Relaxed structures: AuBiAs

In AuBiAs, every Bi atom was replaced by P, Sb or Pb. Each began in the structure of AuBiAs, and the atoms and the lattice relaxed within its symmetry.

AuBiAs (P213), relaxed in PBEsol (our DFT code):
{"group": "P2_13", "cell": {"a": 6.554}, "sites": [["As", "4a", 0.1168, 0.8832, 0.3832], ["Au", "4a", 0.0237, 0.0237, 0.0237], ["Bi", "4a", 0.1289, 0.6289, 0.8711]]}

AuBiAs (P213), relaxed in LDA (GPAW):
{"group": "P2_13", "cell": {"a": 6.507}, "sites": [["As", "4a", 0.1171, 0.8829, 0.3829], ["Au", "4a", 0.022, 0.022, 0.022], ["Bi", "4a", 0.1281, 0.6281, 0.8719]]}

AuBiAs (P213), relaxed in SOGGA (VASP):
{"group": "P2_13", "cell": {"a": 6.52}, "sites": [["As", "4a", 0.1169, 0.8831, 0.3831], ["Au", "4a", 0.0243, 0.0243, 0.0243], ["Bi", "4a", 0.13, 0.63, 0.87]]}

AuBiAs (P213), relaxed in r2SCAN+SOC (our DFT code):
{"group": "P2_13", "cell": {"a": 6.61}, "sites": [["As", "4a", 0.1173, 0.8827, 0.3827], ["Au", "4a", 0.0239, 0.0239, 0.0239], ["Bi", "4a", 0.1256, 0.6256, 0.8744]]}

AuBiAs (P213), relaxed in HSE06 (our DFT code):
{"group": "P2_13", "cell": {"a": 6.588}, "sites": [["As", "4a", 0.1168, 0.8832, 0.3832], ["Au", "4a", 0.0224, 0.0224, 0.0224], ["Bi", "4a", 0.1261, 0.6261, 0.8739]]}

AuBiAs (P213), relaxed in WC (SIESTA):
{"group": "P2_13", "cell": {"a": 6.618}, "sites": [["As", "4a", 0.1175, 0.8825, 0.3825], ["Au", "4a", 0.0236, 0.0236, 0.0236], ["Bi", "4a", 0.1278, 0.6278, 0.8722]]}

AuPAs (P213), relaxed in PBEsol (our DFT code):
{"group": "P2_13", "cell": {"a": 6.064}, "sites": [["As", "4a", 0.1137, 0.8863, 0.3863], ["Au", "4a", 0.0113, 0.4887, 0.5113], ["P", "4a", 0.1086, 0.6086, 0.8914]]}

AuPAs (P213), relaxed in SOGGA (VASP):
{"group": "P2_13", "cell": {"a": 6.032}, "sites": [["As", "4a", 0.1144, 0.8856, 0.3856], ["Au", "4a", 0.0116, 0.4884, 0.5116], ["P", "4a", 0.1093, 0.6093, 0.8907]]}

AuPAs (P213), relaxed in r2SCAN+SOC (our DFT code):
{"group": "P2_13", "cell": {"a": 6.102}, "sites": [["As", "4a", 0.1116, 0.8884, 0.3884], ["Au", "4a", 0.0106, 0.4894, 0.5106], ["P", "4a", 0.1076, 0.6076, 0.8924]]}

AuPAs (P213), relaxed in WC (SIESTA):
{"group": "P2_13", "cell": {"a": 6.118}, "sites": [["As", "4a", 0.1139, 0.8861, 0.3861], ["Au", "4a", 0.0128, 0.4872, 0.5128], ["P", "4a", 0.1085, 0.6085, 0.8915]]}

AuSbAs (P213), relaxed in PBEsol (our DFT code):
{"group": "P2_13", "cell": {"a": 6.439}, "sites": [["As", "4a", 0.1182, 0.8818, 0.3818], ["Au", "4a", 0.0123, 0.0123, 0.0123], ["Sb", "4a", 0.1219, 0.6219, 0.8781]]}

AuSbAs (P213), relaxed in SOGGA (VASP):
{"group": "P2_13", "cell": {"a": 6.402}, "sites": [["As", "4a", 0.1184, 0.8816, 0.3816], ["Au", "4a", 0.0127, 0.0127, 0.0127], ["Sb", "4a", 0.1232, 0.6232, 0.8768]]}

AuSbAs (P213), relaxed in r2SCAN+SOC (our DFT code):
{"group": "P2_13", "cell": {"a": 6.484}, "sites": [["As", "4a", 0.118, 0.882, 0.382], ["Au", "4a", 0.0107, 0.0107, 0.0107], ["Sb", "4a", 0.1191, 0.6191, 0.8809]]}

AuSbAs (P213), relaxed in WC (SIESTA):
{"group": "P2_13", "cell": {"a": 6.504}, "sites": [["As", "4a", 0.1186, 0.8814, 0.3814], ["Au", "4a", 0.0127, 0.0127, 0.0127], ["Sb", "4a", 0.1211, 0.6211, 0.8789]]}

AuPbAs (P213), relaxed in PBEsol (our DFT code):
{"group": "P2_13", "cell": {"a": 6.533}, "sites": [["As", "4a", 0.1261, 0.8739, 0.3739], ["Au", "4a", 0.0249, 0.0249, 0.0249], ["Pb", "4a", 0.1225, 0.6225, 0.8775]]}

AuPbAs (P213), relaxed in LDA (GPAW):
{"group": "P2_13", "cell": {"a": 6.473}, "sites": [["As", "4a", 0.1254, 0.8746, 0.3746], ["Au", "4a", 0.0219, 0.0219, 0.0219], ["Pb", "4a", 0.1217, 0.6217, 0.8783]]}

AuPbAs (P213), relaxed in SOGGA (VASP):
{"group": "P2_13", "cell": {"a": 6.496}, "sites": [["As", "4a", 0.1265, 0.8735, 0.3735], ["Au", "4a", 0.0248, 0.0248, 0.0248], ["Pb", "4a", 0.1228, 0.6228, 0.8772]]}

AuPbAs (P213), relaxed in r2SCAN+SOC (our DFT code):
{"group": "P2_13", "cell": {"a": 6.561}, "sites": [["As", "4a", 0.1251, 0.8749, 0.3749], ["Au", "4a", 0.0235, 0.0235, 0.0235], ["Pb", "4a", 0.1208, 0.6208, 0.8792]]}

AuPbAs (P213), relaxed in HSE06 (our DFT code):
{"group": "P2_13", "cell": {"a": 6.572}, "sites": [["As", "4a", 0.1274, 0.8726, 0.3726], ["Au", "4a", 0.0244, 0.0244, 0.0244], ["Pb", "4a", 0.1191, 0.6191, 0.8809]]}

AuPbAs (P213), relaxed in WC (SIESTA):
{"group": "P2_13", "cell": {"a": 6.6}, "sites": [["As", "4a", 0.1268, 0.8732, 0.3732], ["Au", "4a", 0.0242, 0.0242, 0.0242], ["Pb", "4a", 0.1218, 0.6218, 0.8782]]}

AuSbAs (P213), held on the lattice of AuBiAs, relaxed in r2SCAN (our DFT code):
{"group": "P2_13", "cell": {"a": 6.61}, "sites": [["As", "4a", 0.1173, 0.8827, 0.3827], ["Au", "4a", 0.0096, 0.0096, 0.0096], ["Sb", "4a", 0.1171, 0.6171, 0.8829]]}

AuSbAs (P213), held on the lattice of AuBiAs, relaxed in PBEsol (our DFT code):
{"group": "P2_13", "cell": {"a": 6.554}, "sites": [["As", "4a", 0.118, 0.882, 0.382], ["Au", "4a", 0.0115, 0.0115, 0.0115], ["Sb", "4a", 0.1202, 0.6202, 0.8798]]}

AuSbAs (P213), held on the lattice of AuBiAs, relaxed in SOGGA (VASP):
{"group": "P2_13", "cell": {"a": 6.52}, "sites": [["As", "4a", 0.1184, 0.8816, 0.3816], ["Au", "4a", 0.0119, 0.0119, 0.0119], ["Sb", "4a", 0.1214, 0.6214, 0.8786]]}

AuSbAs (P213), held on the lattice of AuBiAs, relaxed in r2SCAN+SOC (our DFT code):
{"group": "P2_13", "cell": {"a": 6.61}, "sites": [["As", "4a", 0.1175, 0.8825, 0.3825], ["Au", "4a", 0.0098, 0.0098, 0.0098], ["Sb", "4a", 0.1173, 0.6173, 0.8827]]}

AuSbAs (P213), held on the lattice of AuBiAs, relaxed in WC (SIESTA):
{"group": "P2_13", "cell": {"a": 6.618}, "sites": [["As", "4a", 0.1181, 0.8819, 0.3819], ["Au", "4a", 0.0122, 0.0122, 0.0122], ["Sb", "4a", 0.1199, 0.6199, 0.8801]]}
